Relaxed structures: Si0.78125Ge0.21875/Ge0.96875Sn0.03125 on Si0.5Ge0.5(110)

Each layer is strained to the substrate's lattice, and an alloy is one quasirandom cell.

Bulk Ge0.96875Sn0.03125, strained in its (110) plane (Ge0.96875Sn0.03125), relaxed in r2SCAN+rVV10:
{"group": "Pmm2", "cell": {"a": 7.836, "b": 8.135, "c": 11.082}, "sites": [["Ge", "1a", 0, 0, 0.3755], ["Ge", "1a", 0, 0, 0.8761], ["Ge", "1b", 0, 0.5, 0.3763], ["Ge", "1b", 0, 0.5, 0.8769], ["Ge", "1c", 0.5, 0, 0.8762], ["Ge", "1d", 0.5, 0.5, 0.3765], ["Ge", "1d", 0.5, 0.5, 0.8763], ["Ge", "2e", 0.2396, 0, 0.2417], ["Ge", "2e", 0.25, 0, 0.7486], ["Ge", "2f", 0.2477, 0.5, 0.7509], ["Ge", "2f", 0.2497, 0.5, 0.2488], ["Ge", "2g", 0, 0.25, 0.4983], ["Ge", "2g", 0, 0.2518, 0.9967], ["Ge", "2h", 0.5, 0.25, 0.9986], ["Ge", "2h", 0.5, 0.2613, 0.5057], ["Ge", "4i", 0.2477, 0.2521, 0.6284], ["Ge", "4i", 0.2481, 0.2519, 0.1242], ["Sn", "1c", 0.5, 0, 0.3774]]}

A superlattice of the two layers (76 Ge, 50 Si and 2 Sn atoms), relaxed in r2SCAN:
128
Lattice="7.8362 0 0 0 11.082 0 0 0 31.666" pbc="T T T"
Si 0.008 0.009 1.003
Si 1.94 4.147 1.002
Si 5.894 4.176 0.975
Si 0.005 5.521 0.974
Si 1.941 9.735 0.99
Si 5.895 9.767 0.968
Si 3.91 11.066 0.975
Si 3.911 5.437 1.084
Si 0.023 1.372 2.908
Si 3.896 1.403 2.859
Si 1.94 2.743 2.896
Ge 5.896 2.751 2.893
Si 0.022 6.898 2.885
Si 3.897 6.924 2.888
Si 1.95 8.273 2.852
Ge 5.886 8.296 2.868
Ge 3.934 0.014 4.812
Si 7.822 0.011 4.823
Si 1.932 4.121 4.816
Si 5.904 4.155 4.84
Si 0.012 5.523 4.819
Ge 3.907 5.506 4.812
Ge 1.93 9.672 4.811
Si 5.905 9.72 4.802
Si -0.001 1.39 6.75
Si 1.951 2.757 6.747
Si 0.026 6.901 6.748
Ge 5.912 8.323 6.744
Si 3.918 1.417 6.764
Si 5.884 2.767 6.752
Ge 3.892 6.93 6.782
Si 1.926 8.299 6.772
Si 5.884 4.176 8.645
Si 1.952 4.144 8.666
Si 0.008 5.517 8.66
Si 3.912 5.498 8.69
Si 1.95 9.702 8.663
Si 5.885 9.749 8.667
Si 0.009 11.08 8.663
Si 3.908 11.078 8.657
Si 0.025 1.371 10.575
Si 3.893 1.394 10.559
Si 1.948 2.749 10.576
Ge 5.888 2.756 10.578
Si 0.023 6.896 10.577
Si 3.896 6.92 10.559
Si 1.952 8.277 10.554
Ge 5.885 8.299 10.58
Ge 3.932 0.011 12.515
Si 7.823 0.016 12.502
Si 1.93 4.118 12.5
Si 5.905 4.156 12.529
Si 0.013 5.517 12.507
Ge 3.905 5.494 12.48
Ge 1.928 9.677 12.51
Si 5.906 9.729 12.506
Si 3.92 1.434 14.444
Si 7.833 1.403 14.413
Si 1.95 2.745 14.418
Si 5.886 2.756 14.426
Si 0.024 6.909 14.42
Ge 3.894 6.941 14.431
Ge 5.913 8.307 14.425
Si 1.926 8.284 14.451
Ge 0.003 0.029 16.382
Ge 3.914 0.033 16.396
Ge 1.952 4.121 16.388
Ge 5.885 4.126 16.394
Ge 3.917 5.539 16.403
Ge 0.002 5.562 16.399
Ge 1.954 9.675 16.396
Ge 5.881 9.695 16.426
Ge 0.003 1.367 18.41
Ge 3.915 1.37 18.443
Ge 1.948 2.776 18.423
Ge 5.888 2.772 18.423
Ge 0.001 6.914 18.438
Ge 3.917 6.911 18.406
Ge 1.958 8.335 18.443
Ge 5.878 8.333 18.451
Ge 0 0.053 20.449
Ge 3.918 5.482 20.358
Ge 3.918 0.024 20.481
Ge 1.94 4.12 20.451
Ge 5.896 4.118 20.45
Ge 0 5.565 20.474
Ge 1.943 9.714 20.462
Ge 5.893 9.713 20.467
Ge 0 1.38 22.507
Ge 3.918 1.378 22.515
Ge 1.96 2.794 22.509
Ge 5.876 2.794 22.509
Ge 0 6.925 22.512
Sn 3.918 6.901 22.493
Ge 1.877 8.41 22.51
Ge 5.959 8.41 22.513
Ge 0 5.567 24.549
Ge 0.001 0.044 24.56
Ge 3.918 0.024 24.551
Ge 1.941 4.124 24.564
Ge 5.895 4.125 24.562
Ge 3.918 5.488 24.631
Ge 1.945 9.71 24.562
Ge 5.892 9.711 24.563
Ge 0 1.37 26.586
Ge 3.918 1.379 26.586
Ge 1.941 2.771 26.588
Ge 5.896 2.77 26.582
Ge 0 6.915 26.587
Ge 3.918 6.915 26.581
Ge 1.956 8.332 26.584
Ge 5.881 8.332 26.581
Ge 3.92 5.492 28.533
Ge 3.92 0.025 28.621
Ge 7.835 0.049 28.613
Ge 1.941 4.124 28.612
Ge 5.895 4.118 28.607
Ge 7.834 5.571 28.628
Ge 1.944 9.71 28.604
Ge 5.893 9.706 28.603
Ge 0.003 1.368 30.681
Ge 3.915 1.362 30.671
Ge 1.961 2.803 30.675
Ge 5.875 2.801 30.672
Ge 0.003 6.918 30.678
Sn 3.916 6.9 30.677
Ge 1.877 8.426 30.666
Ge 5.96 8.426 30.668
